Relaxed structures: Im-3m Na(100) on Pnma SrCaSi(001)

7 cells of Na(100) on 3 of SrCaSi(001), with [02-1] along [1-10]; the film is strained by +1.0% and −3.9% in the plane and +2.5% along its normal. The learned potential PET-MAD placed the film on the substrate, for up to three pairs of terminations. DFT then relaxed up to 6 Å on each side of the interface, with the rest of the substrate held and the rest of the film rigid, and the same atoms of each slab alone.

The interface (Ca30Na42Si30Sr30), relaxed in r2SCAN+rVV10:
132
Lattice="4.911 8.0662 0 -9.8219 8.0662 0 0 0 48" pbc="T T F"
Sr -1.227 3.732 6.969
Sr -6.138 11.798 6.969
Sr -1.227 11.798 6.969
Ca -8.601 7.08 7.796
Ca -3.69 7.08 7.796
Ca 1.221 7.08 7.796
Si -8.595 10.04 7.782
Si -3.684 10.04 7.782
Si 1.227 10.04 7.782
Ca -1.228 1.132 9.246
Ca -6.139 9.198 9.246
Ca -1.228 9.198 9.246
Si -6.144 6.144 9.4
Si -1.233 6.144 9.4
Si 3.678 6.144 9.4
Sr -3.684 3.935 10.179
Sr 1.227 3.935 10.179
Sr -3.684 12.001 10.179
Sr -8.592 7.945 11.461
Sr -3.681 7.945 11.461
Sr 1.23 7.945 11.461
Si -1.228 2.153 12.134
Si -6.139 10.219 12.134
Si -1.228 10.219 12.134
Ca -6.139 5.225 12.425
Ca -1.228 5.225 12.425
Ca -6.139 13.291 12.425
Ca 1.228 2.841 13.774
Ca -3.683 10.907 13.774
Ca 1.228 10.907 13.774
Si -3.683 5.913 14.066
Si 1.228 5.913 14.066
Si -3.683 13.979 14.066
Sr -6.139 8.239 14.733
Sr -1.228 8.239 14.733
Sr 3.683 8.239 14.733
Sr -1.228 4.206 16.019
Sr -6.139 12.272 16.019
Sr -1.228 12.272 16.019
Si -8.594 9.946 16.686
Si -3.683 9.946 16.686
Si 1.228 9.946 16.686
Ca -3.683 6.874 16.978
Ca 1.228 6.874 16.978
Ca -3.683 14.94 16.978
Ca -1.228 1.192 18.327
Ca -6.139 9.258 18.327
Ca -1.228 9.258 18.327
Si -6.139 6.186 18.618
Si -1.228 6.186 18.618
Si 3.683 6.186 18.618
Sr -3.683 3.86 19.285
Sr 1.228 3.86 19.285
Sr -3.683 11.926 19.285
Sr -8.594 7.893 20.572
Sr -3.683 7.893 20.572
Sr 1.228 7.893 20.572
Si -1.228 2.153 21.239
Si -6.139 10.219 21.239
Si -1.228 10.219 21.239
Ca -6.139 5.225 21.531
Ca -1.228 5.225 21.531
Ca -6.139 13.291 21.531
Ca 1.228 2.841 22.879
Ca -3.683 10.907 22.879
Ca 1.228 10.907 22.879
Si -3.683 5.913 23.171
Si 1.228 5.913 23.171
Si -3.683 13.979 23.171
Sr -6.126 8.232 23.847
Sr -1.24 8.231 23.806
Sr 3.683 8.22 23.844
Sr -1.224 4.164 25.124
Sr -6.124 12.252 25.084
Sr -1.241 12.257 25.064
Si -8.567 9.975 25.832
Si -3.695 9.959 25.771
Si 1.205 9.959 25.826
Ca 1.199 6.911 26.039
Ca -3.661 6.88 26.075
Ca -3.68 15.032 26.079
Ca -1.314 9.206 27.416
Ca -1.242 1.121 27.498
Ca -6.03 9.116 27.508
Si -6.135 6.111 27.556
Si 3.665 6.177 27.576
Si -1.225 6.091 27.682
Sr -3.755 3.994 28.325
Sr 1.353 4.01 28.265
Sr -3.692 12.221 28.287
Na 0.949 7.648 29.363
Na -3.233 7.465 29.773
Na -8.566 7.971 29.753
Na -6.136 5.793 30.465
Na -1.086 4.896 30.577
Na 3.461 5.988 30.586
Na -5.019 10.288 31.11
Na -1.346 10.306 31.494
Na -1.774 1.524 31.709
Na 1.722 3.169 32.239
Na -3.701 4.692 32.719
Na 0.187 7.053 32.712
Na -3.919 13.43 32.694
Na -6.008 7.827 33.056
Na -2.808 7.727 34.427
Na 2.843 6.203 34.535
Na -8.9 8.583 34.536
Na -0.797 4.007 34.638
Na 0.713 9.78 34.727
Na -5.058 10.857 34.744
Na -1.481 12.928 34.837
Na 2.003 3.386 36.777
Na -3.61 4.538 36.777
Na -0.102 6.843 36.777
Na -5.714 7.995 36.777
Na 3.406 9.148 36.777
Na -2.207 10.3 36.777
Na -4.311 13.757 36.777
Na -0.812 3.951 38.907
Na 2.696 6.256 38.907
Na -2.917 7.408 38.907
Na -8.529 8.561 38.907
Na 0.591 9.713 38.907
Na -5.022 10.865 38.907
Na -1.514 13.17 38.907
Na 1.995 3.378 41.069
Na -3.618 4.53 41.069
Na -0.11 6.835 41.069
Na -5.722 7.987 41.069
Na 3.398 9.139 41.069
Na -2.214 10.292 41.069
Na -4.319 13.749 41.069

The strained slab of Im-3m Na(100) alone (Na42), relaxed in r2SCAN+rVV10:
42
Lattice="4.911 8.0662 0 -9.8219 8.0662 0 0 0 24" pbc="T T F"
Na -0.777 3.987 6.633
Na 2.712 6.289 6.638
Na -2.891 7.441 6.63
Na -8.525 8.594 6.623
Na 0.618 9.747 6.629
Na -1.507 13.201 6.62
Na -5.013 10.896 6.65
Na -3.607 4.564 8.833
Na -5.715 8.007 8.835
Na 3.416 9.168 8.847
Na -2.193 10.321 8.837
Na -4.301 13.778 8.844
Na 2.008 3.396 8.854
Na -0.097 6.864 8.852
Na -0.801 3.986 10.963
Na 2.715 6.287 10.962
Na -2.908 7.441 10.959
Na -8.509 8.593 10.969
Na 0.608 9.752 10.963
Na -4.999 10.894 10.956
Na -1.502 13.203 10.966
Na 2.012 3.408 13.088
Na -3.6 4.56 13.088
Na -0.092 6.865 13.088
Na -5.705 8.017 13.088
Na 3.416 9.169 13.088
Na -2.197 10.322 13.088
Na -4.302 13.779 13.088
Na -0.803 3.973 15.219
Na 2.705 6.278 15.219
Na -2.907 7.43 15.219
Na -8.52 8.582 15.219
Na 0.601 9.735 15.219
Na -5.012 10.887 15.219
Na -1.504 13.192 15.219
Na 2.005 3.4 17.38
Na -3.608 4.552 17.38
Na -0.1 6.857 17.38
Na -5.713 8.009 17.38
Na 3.408 9.161 17.38
Na -2.205 10.313 17.38
Na -4.309 13.77 17.38
